Relaxed structures from a DFT study of Si at the coincidence interface of Rh(111) with Al-terminated α-Al2O3(0001)

They can include metastable forms and reference structures, such as a clean host or a free molecule. Learned potentials proposed many of the starting structures, and made any amorphous part.

A periodic cell (Al32O48Rh84Si), relaxed in r2SCAN with the first 28 atoms held:
165
Lattice="8.0621 4.6547 0 -8.0621 4.6547 0 0 0 24.9" pbc="T T T"
O 1.308 0.843 20.363
O 2.65 3.04 20.363
O 0.077 3.103 20.363
O -2.723 3.17 20.363
O 5.339 3.17 20.363
O -3.954 5.43 20.363
O -1.381 5.367 20.363
O 4.108 5.43 20.363
O 6.681 5.367 20.363
O 1.308 5.498 20.363
O 2.65 7.694 20.363
O 0.077 7.758 20.363
Al -1.342 2.329 20.955
Al -5.374 4.656 20.955
Al 2.689 4.656 20.955
Al -1.342 6.983 20.955
Rh 0.012 1.549 23.277
Rh 2.687 1.564 23.277
Rh -4.019 3.876 23.277
Rh -1.344 3.892 23.277
Rh 1.336 3.872 23.277
Rh 4.043 3.876 23.277
Rh 6.718 3.892 23.277
Rh -2.695 6.2 23.277
Rh 0.012 6.203 23.277
Rh 2.687 6.219 23.277
Rh 5.367 6.2 23.277
Rh 1.336 8.527 23.277
Rh -1.342 0.788 0.509
Rh -5.374 3.116 0.511
Rh -2.679 3.095 0.509
Rh -0.013 3.099 0.508
Rh 2.69 3.116 0.511
Rh -6.709 5.422 0.51
Rh -4.043 5.426 0.511
Rh -1.342 5.443 0.511
Rh 1.353 5.423 0.511
Rh 4.019 5.426 0.51
Rh -2.678 7.749 0.511
Rh -0.012 7.753 0.51
Rh -4.03 2.33 2.654
Rh -1.344 2.328 2.67
Rh 1.342 2.328 2.65
Rh 4.031 2.327 2.655
Rh -5.378 4.657 2.669
Rh -2.688 4.653 2.651
Rh 0.001 4.652 2.654
Rh 2.69 4.657 2.669
Rh 5.375 4.656 2.65
Rh 8.059 4.655 2.654
Rh -1.344 6.979 2.669
Rh 1.343 6.982 2.651
Rh -2.689 1.552 4.832
Rh 0.001 1.55 4.832
Rh 2.688 1.553 4.836
Rh -4.035 3.88 4.831
Rh -1.344 3.88 4.832
Rh 1.346 3.881 4.831
Rh 4.032 3.878 4.836
Rh -2.689 6.207 4.837
Rh 0.002 6.204 4.834
Rh 2.687 6.209 4.834
Rh -1.344 8.53 4.831
Rh 1.341 8.533 4.834
Rh -5.385 3.112 7.009
Rh -2.698 3.109 6.993
Rh 0.01 3.11 6.992
Rh 2.704 3.111 7.006
Rh -6.72 5.428 7.012
Rh -4.047 5.442 7.006
Rh -1.341 5.431 7.011
Rh 1.356 5.435 7.009
Rh 4.03 5.434 7.012
Rh 6.719 5.419 6.992
Rh -2.69 7.739 7.007
Rh -0.003 7.745 7.008
Rh -1.345 2.328 9.084
Rh 1.359 2.343 9.121
Rh 5.379 4.632 9.12
Rh -2.711 4.662 9.119
Rh -0.011 9.274 9.149
Rh 4.03 2.328 9.225
Rh -4.057 2.354 9.15
Rh -5.383 4.665 9.18
Rh 0.035 4.662 9.151
Rh 2.698 4.656 9.18
Rh -1.35 6.971 9.18
Rh 1.343 6.981 9.168
Rh 0.032 1.511 11.199
Rh -1.331 3.927 11.2
Rh 5.322 6.195 11.2
Rh 1.399 3.836 11.342
Rh 6.65 3.849 11.341
Rh -4.027 3.948 11.341
Rh 2.635 1.527 11.378
Rh 4.032 3.933 11.379
Rh -2.645 6.173 11.377
Rh 2.619 6.165 11.366
Rh -0.005 6.282 11.365
Rh 1.409 8.494 11.364
Si -1.343 2.327 12.855
Al 0.01 4.677 13.319
Al 4.008 6.979 13.319
Al 0.016 9.291 13.319
Al 4.032 2.327 13.39
O 2.552 1.542 13.843
O 4.091 4.002 13.843
O -2.61 6.093 13.844
O 2.583 6.178 13.829
O 0.029 6.312 13.829
O 1.421 8.456 13.83
O 1.376 3.785 13.884
O 6.622 3.898 13.883
O -3.965 3.954 13.884
O -2.541 1.612 13.965
O -0.124 1.648 13.965
O -1.364 3.723 13.964
Al -5.378 4.652 14.79
Al 2.688 4.66 14.79
Al -1.338 6.98 14.79
Al 1.372 2.352 15.114
Al 5.383 4.619 15.114
Al -2.721 4.667 15.114
Al 1.344 6.983 15.053
Al -1.343 2.328 15.21
O -5.381 3.211 16.006
O 2.712 3.219 16.012
O -6.655 5.384 15.993
O -4.142 5.394 16.012
O 1.441 5.383 16.006
O 3.96 5.401 15.993
O -1.333 5.508 15.993
O -2.598 7.681 16.012
O -0.089 7.699 16.006
O -1.383 0.839 16.137
O -0.034 3.038 16.138
O -2.612 3.107 16.138
Al 4.032 2.328 16.94
Al 0.018 4.679 16.948
Al 4.003 6.986 16.948
Al 0.013 9.284 16.948
Al -5.373 4.658 17.403
Al 2.69 4.654 17.403
Al -1.345 6.982 17.403
Al -1.343 2.328 17.629
O 0.041 1.429 18.246
O 2.769 1.626 18.199
O -4.025 3.775 18.219
O 4.056 3.774 18.198
O 1.252 3.928 18.219
O 6.807 3.937 18.219
O -1.255 3.976 18.247
O 0.02 6.105 18.2
O -2.79 6.24 18.198
O 5.249 6.234 18.246
O 2.767 6.274 18.2
O 1.247 8.569 18.2
Al 1.345 6.983 19.247
Al 1.357 2.332 19.262
Al 5.372 4.643 19.262
Al -2.695 4.665 19.262
Al 4.032 2.328 19.5
Al 0.005 4.662 19.514
Al 4.025 6.983 19.514
Al 0.004 9.304 19.514

A slab (Al32O48Rh83Si), relaxed in r2SCAN with the first 28 atoms held:
164
Lattice="8.0621 4.6547 0 -8.0621 4.6547 0 0 0 35.74" pbc="T T F"
O 1.308 0.843 13.251
O 2.65 3.039 13.251
O 0.077 3.103 13.251
O -2.723 3.17 13.251
O 5.34 3.17 13.251
O -3.954 5.43 13.251
O -1.381 5.367 13.251
O 4.108 5.43 13.251
O 6.681 5.367 13.251
O 1.308 5.497 13.251
O 2.65 7.694 13.251
O 0.077 7.757 13.251
Al -1.342 2.328 13.843
Al -5.373 4.655 13.843
Al 2.689 4.655 13.843
Al -1.342 6.983 13.843
Rh 0.012 1.548 16.164
Rh 2.687 1.564 16.164
Rh -4.019 3.876 16.164
Rh -1.344 3.891 16.164
Rh 1.336 3.872 16.164
Rh 4.043 3.876 16.164
Rh 6.718 3.891 16.164
Rh -2.695 6.199 16.164
Rh 0.012 6.203 16.164
Rh 2.687 6.219 16.164
Rh 5.367 6.199 16.164
Rh 1.336 8.527 16.164
Al 0.002 0 6.5
Al -4.03 2.328 6.5
Al 4.032 2.328 6.499
Al 0.001 4.655 6.5
O 2.576 1.531 6.708
O 0.04 1.66 6.708
O 1.42 3.792 6.708
O -1.455 3.858 6.708
O 6.607 3.858 6.708
O -3.991 3.987 6.708
O 4.071 3.987 6.708
O -2.611 6.12 6.708
O 5.451 6.119 6.708
O 2.576 6.186 6.708
O 0.04 6.315 6.708
O 1.42 8.447 6.708
Al -1.342 2.328 7.623
Al -5.373 4.655 7.623
Al 2.689 4.655 7.623
Al -1.342 6.982 7.623
Al 1.345 2.328 7.877
Al -2.686 4.655 7.877
Al 5.376 4.655 7.876
Al 1.345 6.982 7.877
O -1.342 0.876 8.885
O -2.6 3.054 8.885
O -0.085 3.054 8.885
O -5.373 3.203 8.885
O 2.689 3.203 8.885
O -6.631 5.381 8.885
O -4.116 5.382 8.885
O 1.431 5.381 8.885
O 3.946 5.382 8.885
O -1.342 5.53 8.885
O -2.6 7.708 8.885
O -0.085 7.709 8.885
Al 0.002 0.001 9.773
Al -4.03 2.328 9.773
Al 4.032 2.328 9.773
Al 0.001 4.655 9.773
Al -1.342 2.328 10.22
Al -5.373 4.655 10.22
Al 2.688 4.655 10.22
Al -1.342 6.983 10.22
O 0.011 1.448 11.091
O 2.774 1.613 11.091
O -4.02 3.776 11.091
O 4.042 3.776 11.091
O -1.257 3.94 11.091
O 1.25 3.923 11.091
O 6.805 3.94 11.091
O 0.011 6.103 11.091
O -2.781 6.251 11.091
O 2.774 6.267 11.091
O 5.281 6.251 11.091
O 1.25 8.578 11.091
Al 1.345 2.328 12.083
Al -2.686 4.655 12.083
Al 5.376 4.655 12.084
Al 1.345 6.983 12.083
Al 0.001 0.001 12.347
Al -4.03 2.328 12.347
Al 4.033 2.328 12.347
Al 0.001 4.655 12.347
Rh -1.345 0.788 18.324
Rh -5.374 3.114 18.326
Rh -2.678 3.093 18.324
Rh -0.015 3.095 18.325
Rh 2.687 3.115 18.325
Rh -6.71 5.42 18.325
Rh -4.044 5.423 18.325
Rh -1.345 5.441 18.325
Rh 1.353 5.421 18.325
Rh 4.018 5.424 18.324
Rh -2.678 7.75 18.326
Rh -0.013 7.752 18.325
Rh -1.347 2.324 20.515
Rh 1.341 2.325 20.494
Rh 4.028 2.325 20.495
Rh -5.377 4.652 20.512
Rh -2.69 4.655 20.499
Rh -0.002 4.652 20.495
Rh 2.683 4.651 20.517
Rh 5.372 4.653 20.498
Rh -1.346 6.979 20.512
Rh 1.341 6.979 20.494
Rh 4.03 6.979 20.499
Rh 0 9.305 20.5
Rh -0.003 1.547 22.706
Rh -4.032 3.876 22.706
Rh -1.348 3.876 22.706
Rh 1.34 3.875 22.709
Rh 4.028 3.877 22.706
Rh 6.717 3.877 22.706
Rh -5.378 6.203 22.705
Rh -2.69 6.204 22.708
Rh -0.003 6.203 22.705
Rh 2.685 6.202 22.706
Rh 5.372 6.203 22.714
Rh 1.341 8.53 22.708
Rh 1.339 0.779 24.913
Rh -2.69 3.102 24.917
Rh 0.01 3.107 24.887
Rh 2.691 3.099 24.914
Rh -4.039 5.422 24.914
Rh -1.342 5.422 24.913
Rh 1.344 5.433 24.914
Rh 4.026 5.426 24.917
Rh 6.718 5.426 24.917
Rh -2.69 7.738 24.889
Rh -0.01 7.753 24.914
Rh 2.671 7.763 24.889
Rh -1.358 2.318 27.095
Rh 1.334 2.324 27.091
Rh 4.03 2.327 27.092
Rh -5.378 4.647 27.097
Rh -0.006 4.645 27.091
Rh 2.672 4.644 27.098
Rh -2.691 4.664 27.091
Rh 5.37 4.661 27.09
Rh -1.35 6.981 27.097
Rh 1.345 6.979 27.092
Rh 4.036 6.972 27.091
Rh 0.008 9.299 27.092
Si 5.369 6.201 29.099
Rh 1.333 3.871 29.243
Rh -2.693 6.206 29.243
Rh 1.343 8.526 29.243
Rh -0.047 1.539 29.254
Rh -4.012 3.845 29.252
Rh -1.377 3.841 29.254
Rh 4.041 3.913 29.254
Rh 6.7 3.91 29.253
Rh -5.38 6.202 29.251
Rh -0.005 6.201 29.251
Rh 2.723 6.196 29.254

A slab (Al32O48Rh83Si), relaxed in r2SCAN with the first 28 atoms held:
164
Lattice="8.0621 4.6547 0 -8.0621 4.6547 0 0 0 35.74" pbc="T T F"
O 1.308 0.843 13.251
O 2.65 3.039 13.251
O 0.077 3.103 13.251
O -2.723 3.17 13.251
O 5.34 3.17 13.251
O -3.954 5.43 13.251
O -1.381 5.367 13.251
O 4.108 5.43 13.251
O 6.681 5.367 13.251
O 1.308 5.497 13.251
O 2.65 7.694 13.251
O 0.077 7.757 13.251
Al -1.342 2.328 13.843
Al -5.373 4.655 13.843
Al 2.689 4.655 13.843
Al -1.342 6.983 13.843
Rh 0.012 1.548 16.164
Rh 2.687 1.564 16.164
Rh -4.019 3.876 16.164
Rh -1.344 3.891 16.164
Rh 1.336 3.872 16.164
Rh 4.043 3.876 16.164
Rh 6.718 3.891 16.164
Rh -2.695 6.199 16.164
Rh 0.012 6.203 16.164
Rh 2.687 6.219 16.164
Rh 5.367 6.199 16.164
Rh 1.336 8.527 16.164
Al 0.001 0.001 6.5
Al -4.03 2.328 6.5
Al 4.032 2.328 6.5
Al 0.001 4.655 6.5
O 2.576 1.531 6.708
O 0.039 1.661 6.708
O 1.42 3.792 6.708
O -1.455 3.859 6.708
O 6.607 3.859 6.708
O -3.991 3.988 6.708
O 4.07 3.988 6.708
O -2.612 6.12 6.708
O 5.451 6.12 6.708
O 2.576 6.186 6.708
O 0.04 6.315 6.708
O 1.42 8.447 6.708
Al -1.342 2.328 7.623
Al -5.373 4.655 7.623
Al 2.689 4.655 7.623
Al -1.342 6.983 7.623
Al 1.345 2.328 7.877
Al -2.686 4.655 7.877
Al 5.376 4.655 7.877
Al 1.345 6.983 7.877
O -1.342 0.876 8.885
O -2.6 3.054 8.885
O -0.085 3.055 8.885
O -5.373 3.203 8.885
O 2.689 3.203 8.885
O -6.631 5.381 8.885
O -4.116 5.382 8.885
O 1.431 5.381 8.885
O 3.946 5.382 8.885
O -1.342 5.531 8.885
O -2.6 7.708 8.885
O -0.085 7.709 8.885
Al 0.001 0.001 9.773
Al -4.03 2.328 9.773
Al 4.032 2.328 9.773
Al 0.001 4.655 9.773
Al -1.342 2.328 10.22
Al -5.373 4.655 10.22
Al 2.689 4.655 10.22
Al -1.342 6.983 10.22
O 0.011 1.448 11.091
O 2.774 1.613 11.091
O -4.02 3.775 11.09
O 4.042 3.776 11.091
O -1.257 3.94 11.091
O 1.25 3.923 11.09
O 6.805 3.94 11.091
O 0.011 6.103 11.09
O -2.781 6.251 11.091
O 2.774 6.268 11.091
O 5.281 6.251 11.091
O 1.25 8.578 11.091
Al 1.345 2.328 12.083
Al -2.686 4.655 12.083
Al 5.376 4.655 12.083
Al 1.345 6.983 12.083
Al 0.001 0.001 12.347
Al -4.03 2.328 12.347
Al 4.033 2.328 12.347
Al 0.001 4.655 12.347
Rh -1.343 0.79 18.324
Rh -5.374 3.116 18.324
Rh -2.676 3.094 18.324
Rh -0.014 3.097 18.324
Rh 2.687 3.117 18.323
Rh -6.706 5.421 18.327
Rh -4.044 5.424 18.323
Rh -1.343 5.446 18.327
Rh 1.354 5.422 18.323
Rh 4.016 5.424 18.327
Rh -2.677 7.75 18.324
Rh -0.013 7.752 18.323
Rh 0 -0.001 20.493
Rh -1.345 2.327 20.517
Rh 1.342 2.326 20.492
Rh 4.029 2.326 20.494
Rh -5.371 4.651 20.519
Rh -2.688 4.655 20.492
Rh -0.002 4.654 20.493
Rh 2.681 4.651 20.519
Rh 5.372 4.654 20.492
Rh -1.345 6.987 20.519
Rh 1.342 6.981 20.493
Rh 4.029 6.98 20.493
Rh -2.686 1.552 22.708
Rh -0.004 1.552 22.707
Rh 2.684 1.554 22.705
Rh -4.034 3.879 22.703
Rh -1.345 3.875 22.707
Rh 1.343 3.879 22.703
Rh 4.033 3.879 22.705
Rh -2.69 6.202 22.705
Rh 0 6.202 22.705
Rh 2.688 6.208 22.705
Rh -1.345 8.531 22.703
Rh 1.339 8.533 22.705
Rh -1.344 0.793 24.927
Rh -5.376 3.105 24.911
Rh -2.672 3.094 24.927
Rh -0.016 3.094 24.923
Rh 2.687 3.105 24.911
Rh -6.718 5.429 24.904
Rh -4.035 5.429 24.911
Rh -1.345 5.431 24.904
Rh 1.345 5.429 24.911
Rh 4.029 5.429 24.905
Rh -2.686 7.756 24.911
Rh -0.003 7.755 24.911
Rh -0.018 0.026 27.077
Rh -3.999 2.326 27.077
Si -1.347 2.326 27.146
Rh 1.307 2.325 27.075
Rh 4.029 2.326 27.078
Rh -2.673 4.626 27.076
Rh -0.02 4.624 27.075
Rh -5.378 4.654 27.084
Rh 2.686 4.654 27.084
Rh 5.39 4.683 27.077
Rh -1.345 6.98 27.084
Rh 1.342 6.98 27.078
Rh 2.683 1.549 29.222
Rh -2.664 1.565 29.199
Rh -0.031 1.566 29.197
Rh -1.347 3.845 29.197
Rh -4.045 3.882 29.23
Rh 1.349 3.882 29.229
Rh 4.027 3.878 29.222
Rh -2.69 6.206 29.223
Rh -0.004 6.204 29.222
Rh 2.685 6.203 29.222
Rh -1.348 8.52 29.23
Rh 1.342 8.532 29.223

A slab (Al32O48Rh84Si), relaxed in r2SCAN with the first 28 atoms held:
165
Lattice="8.0621 4.6547 0 -8.0621 4.6547 0 0 0 35.74" pbc="T T F"
O 1.308 0.843 13.251
O 2.65 3.039 13.251
O 0.077 3.103 13.251
O -2.723 3.17 13.251
O 5.34 3.17 13.251
O -3.954 5.43 13.251
O -1.381 5.367 13.251
O 4.108 5.43 13.251
O 6.681 5.367 13.251
O 1.308 5.497 13.251
O 2.65 7.694 13.251
O 0.077 7.757 13.251
Al -1.342 2.328 13.843
Al -5.373 4.655 13.843
Al 2.689 4.655 13.843
Al -1.342 6.983 13.843
Rh 0.012 1.548 16.164
Rh 2.687 1.564 16.164
Rh -4.019 3.876 16.164
Rh -1.344 3.891 16.164
Rh 1.336 3.872 16.164
Rh 4.043 3.876 16.164
Rh 6.718 3.891 16.164
Rh -2.695 6.199 16.164
Rh 0.012 6.203 16.164
Rh 2.687 6.219 16.164
Rh 5.367 6.199 16.164
Rh 1.336 8.527 16.164
Si 1.345 2.328 5.56
Al -4.03 2.328 6.28
O -4.004 3.963 6.639
O 5.435 6.144 6.639
O 2.604 6.188 6.639
O 2.529 1.618 6.728
O 0.137 1.658 6.727
O 1.368 3.709 6.727
O -6.678 3.856 6.716
O -1.383 3.858 6.716
O 4.033 3.926 6.716
O 6.606 3.908 6.672
O -2.653 6.095 6.672
O 0.081 6.292 6.672
Al -0.006 4.708 7.292
Al -3.981 6.963 7.292
Al -0.04 9.278 7.293
Al -1.343 6.983 7.412
Al -1.393 2.344 7.579
Al -5.362 4.604 7.579
Al 2.727 4.692 7.579
Al -2.674 4.621 7.756
Al 5.34 4.663 7.755
Al 1.369 7.01 7.756
Al 1.345 2.328 8.175
O -1.239 0.825 8.694
O 1.335 5.318 8.694
O -4.123 5.497 8.694
O -1.247 5.486 8.77
O -2.687 7.649 8.77
O -0.094 7.814 8.77
O -2.584 3.037 8.866
O -0.086 3.133 8.864
O -5.366 3.227 8.866
O 2.757 3.165 8.865
O -6.699 5.341 8.864
O 3.923 5.377 8.866
Al -4.03 2.328 9.784
Al 0.017 4.688 9.924
Al 8.027 4.652 9.924
Al -4.009 6.953 9.924
Al -1.342 6.983 10.193
Al -1.382 2.391 10.298
Al -5.408 4.59 10.299
Al 2.763 4.658 10.299
O -0.008 1.473 11.043
O -3.998 3.78 11.041
O 1.281 3.927 11.043
O 6.767 3.938 11.031
O 0.028 6.137 11.031
O -5.3 6.239 11.043
O -2.76 6.219 11.031
O 5.274 6.23 11.041
O 2.759 6.284 11.041
O 4.068 3.746 11.089
O -1.245 3.978 11.089
O 1.212 8.57 11.089
Al 1.345 2.328 12.173
Al -2.686 4.657 12.172
Al 5.378 4.655 12.172
Al 1.344 6.981 12.172
Al -4.03 2.328 12.405
Al -0.001 4.658 12.452
Al -4.026 6.984 12.453
Al 0 9.307 12.452
Rh -1.344 0.786 18.332
Rh -5.375 3.113 18.333
Rh -2.679 3.096 18.332
Rh -0.011 3.098 18.332
Rh 2.688 3.114 18.332
Rh -6.71 5.423 18.332
Rh -4.042 5.425 18.332
Rh -1.344 5.441 18.332
Rh 1.352 5.423 18.332
Rh 4.02 5.426 18.332
Rh -2.679 7.75 18.332
Rh -0.011 7.753 18.332
Rh -1.345 2.326 20.524
Rh 1.342 2.326 20.503
Rh 4.029 2.326 20.504
Rh -5.376 4.654 20.524
Rh -2.689 4.654 20.503
Rh -0.002 4.653 20.504
Rh 2.686 4.654 20.524
Rh 5.373 4.653 20.503
Rh 8.06 4.653 20.504
Rh -1.345 6.981 20.524
Rh 1.342 6.981 20.503
Rh 4.029 6.981 20.505
Rh -0.001 1.55 22.713
Rh 2.686 1.551 22.713
Rh -4.032 3.877 22.713
Rh -1.345 3.878 22.713
Rh 1.341 3.877 22.713
Rh 4.03 3.877 22.713
Rh 6.717 3.878 22.713
Rh -2.69 6.204 22.713
Rh -0.001 6.205 22.713
Rh 2.686 6.206 22.713
Rh 5.372 6.204 22.713
Rh 1.341 8.532 22.713
Rh 1.343 0.775 24.918
Rh -2.688 3.102 24.918
Rh -0.001 3.102 24.918
Rh 2.686 3.102 24.918
Rh 5.374 3.102 24.918
Rh -4.032 5.429 24.918
Rh -1.345 5.429 24.918
Rh 1.343 5.429 24.918
Rh 4.03 5.429 24.918
Rh 6.717 5.429 24.918
Rh -0.001 7.757 24.918
Rh 2.686 7.757 24.918
Rh -1.345 2.326 27.099
Rh 1.342 2.326 27.094
Rh 4.029 2.326 27.094
Rh -5.376 4.653 27.099
Rh -2.689 4.653 27.093
Rh -0.002 4.653 27.094
Rh 2.686 4.653 27.099
Rh 5.373 4.653 27.093
Rh 8.06 4.653 27.094
Rh -1.345 6.98 27.099
Rh 1.342 6.98 27.093
Rh 4.029 6.98 27.094
Rh -0.004 1.549 29.247
Rh 2.684 1.549 29.247
Rh -4.035 3.876 29.247
Rh -1.347 3.876 29.247
Rh 1.34 3.876 29.247
Rh 4.027 3.876 29.247
Rh 6.715 3.876 29.247
Rh -2.691 6.204 29.247
Rh -0.004 6.203 29.247
Rh 2.684 6.204 29.247
Rh 5.371 6.204 29.247
Rh 1.34 8.531 29.247

A slab (Al32O48Rh84Si), relaxed in r2SCAN with the first 28 atoms held:
165
Lattice="8.0621 4.6547 0 -8.0621 4.6547 0 0 0 35.74" pbc="T T F"
O 1.308 0.843 13.251
O 2.65 3.039 13.251
O 0.077 3.103 13.251
O -2.723 3.17 13.251
O 5.34 3.17 13.251
O -3.954 5.43 13.251
O -1.381 5.367 13.251
O 4.108 5.43 13.251
O 6.681 5.367 13.251
O 1.308 5.497 13.251
O 2.65 7.694 13.251
O 0.077 7.757 13.251
Al -1.342 2.328 13.843
Al -5.373 4.655 13.843
Al 2.689 4.655 13.843
Al -1.342 6.983 13.843
Rh 0.012 1.548 16.164
Rh 2.687 1.564 16.164
Rh -4.019 3.876 16.164
Rh -1.344 3.891 16.164
Rh 1.336 3.872 16.164
Rh 4.043 3.876 16.164
Rh 6.718 3.891 16.164
Rh -2.695 6.199 16.164
Rh 0.012 6.203 16.164
Rh 2.687 6.219 16.164
Rh 5.367 6.199 16.164
Rh 1.336 8.527 16.164
Al 0.001 0.001 6.5
Al -4.03 2.328 6.5
Al 4.032 2.328 6.5
Al 0.001 4.655 6.5
O 2.576 1.531 6.707
O 0.04 1.661 6.707
O 1.42 3.793 6.707
O -1.455 3.859 6.707
O 6.607 3.859 6.708
O -3.991 3.988 6.707
O 4.071 3.988 6.707
O -2.611 6.12 6.707
O 5.451 6.12 6.707
O 2.576 6.186 6.707
O 0.04 6.315 6.708
O 1.42 8.447 6.707
Al -1.342 2.328 7.623
Al -5.373 4.655 7.623
Al 2.689 4.655 7.623
Al -1.342 6.983 7.623
Al 1.345 2.328 7.876
Al -2.686 4.655 7.876
Al 5.376 4.655 7.876
Al 1.345 6.983 7.876
O -1.342 0.876 8.884
O -2.6 3.054 8.884
O -0.085 3.055 8.884
O -5.373 3.203 8.884
O 2.689 3.203 8.884
O -6.631 5.381 8.884
O -4.116 5.382 8.884
O 1.431 5.381 8.884
O 3.946 5.382 8.884
O -1.342 5.531 8.884
O -2.6 7.708 8.885
O -0.085 7.71 8.884
Al 0.001 0.001 9.773
Al -4.03 2.328 9.773
Al 4.032 2.328 9.773
Al 0.001 4.655 9.773
Al -1.342 2.328 10.22
Al -5.373 4.655 10.22
Al 2.689 4.655 10.22
Al -1.342 6.983 10.22
O 0.011 1.448 11.09
O 2.774 1.613 11.09
O -4.02 3.776 11.09
O 4.042 3.776 11.09
O -1.257 3.94 11.09
O 1.25 3.923 11.09
O 6.805 3.94 11.09
O 0.011 6.103 11.09
O -2.781 6.251 11.09
O 2.774 6.268 11.09
O 5.281 6.251 11.09
O 1.25 8.578 11.09
Al 1.345 2.328 12.083
Al -2.686 4.655 12.083
Al 5.376 4.655 12.083
Al 1.345 6.983 12.083
Al 0.001 0.001 12.348
Al -4.03 2.328 12.347
Al 4.033 2.328 12.348
Al 0.001 4.655 12.347
Rh -1.342 0.789 18.323
Rh -5.373 3.116 18.325
Rh -2.676 3.096 18.323
Rh -0.012 3.098 18.323
Rh 2.688 3.116 18.325
Rh -6.708 5.423 18.325
Rh -4.042 5.425 18.325
Rh -1.342 5.443 18.325
Rh 1.354 5.423 18.325
Rh 4.02 5.426 18.324
Rh -2.676 7.751 18.325
Rh -0.012 7.753 18.325
Rh 0.001 -0.001 20.497
Rh -1.344 2.328 20.511
Rh 1.344 2.327 20.497
Rh 4.031 2.327 20.495
Rh -5.375 4.654 20.513
Rh -2.688 4.656 20.497
Rh 0 4.656 20.497
Rh 2.687 4.655 20.513
Rh 5.374 4.655 20.497
Rh -1.344 6.983 20.513
Rh 1.343 6.982 20.494
Rh 4.03 6.981 20.497
Rh -2.686 1.552 22.705
Rh -0.001 1.553 22.704
Rh 2.687 1.551 22.707
Rh -6.718 3.88 22.707
Rh -4.027 3.877 22.705
Rh -1.344 3.878 22.704
Rh 1.34 3.877 22.706
Rh 4.031 3.88 22.706
Rh 6.719 3.884 22.705
Rh -2.687 6.207 22.707
Rh -0.001 6.207 22.707
Rh 2.688 6.206 22.707
Rh 1.343 0.777 24.915
Rh -5.381 3.107 24.905
Rh -2.69 3.105 24.91
Rh 0.003 3.106 24.909
Rh 2.694 3.107 24.905
Rh -4.037 5.435 24.905
Rh -1.343 5.43 24.915
Rh 1.35 5.435 24.905
Rh 4.032 5.431 24.915
Rh 6.719 5.428 24.91
Rh -2.688 7.751 24.905
Rh 0.001 7.751 24.905
Rh -4.022 2.335 27.085
Rh -1.344 2.327 27.093
Rh 1.334 2.335 27.085
Rh 4.03 2.328 27.085
Rh -2.689 4.644 27.085
Rh 0.002 4.643 27.086
Rh -5.377 4.656 27.093
Rh 2.689 4.656 27.092
Rh 5.385 4.659 27.085
Rh 8.051 4.659 27.085
Rh -1.344 6.98 27.093
Rh 1.343 6.982 27.085
Rh -4.049 3.887 29.239
Rh 1.357 3.887 29.24
Rh 4.025 3.864 29.243
Rh -5.362 6.21 29.242
Rh -2.701 6.215 29.242
Rh 0.009 6.216 29.242
Rh 2.671 6.209 29.243
Rh -1.346 8.515 29.239
Rh 1.344 8.518 29.242
Rh 0.078 1.505 29.297
Rh -1.346 3.971 29.297
Rh 5.292 6.159 29.297
Si -1.348 2.326 30.888
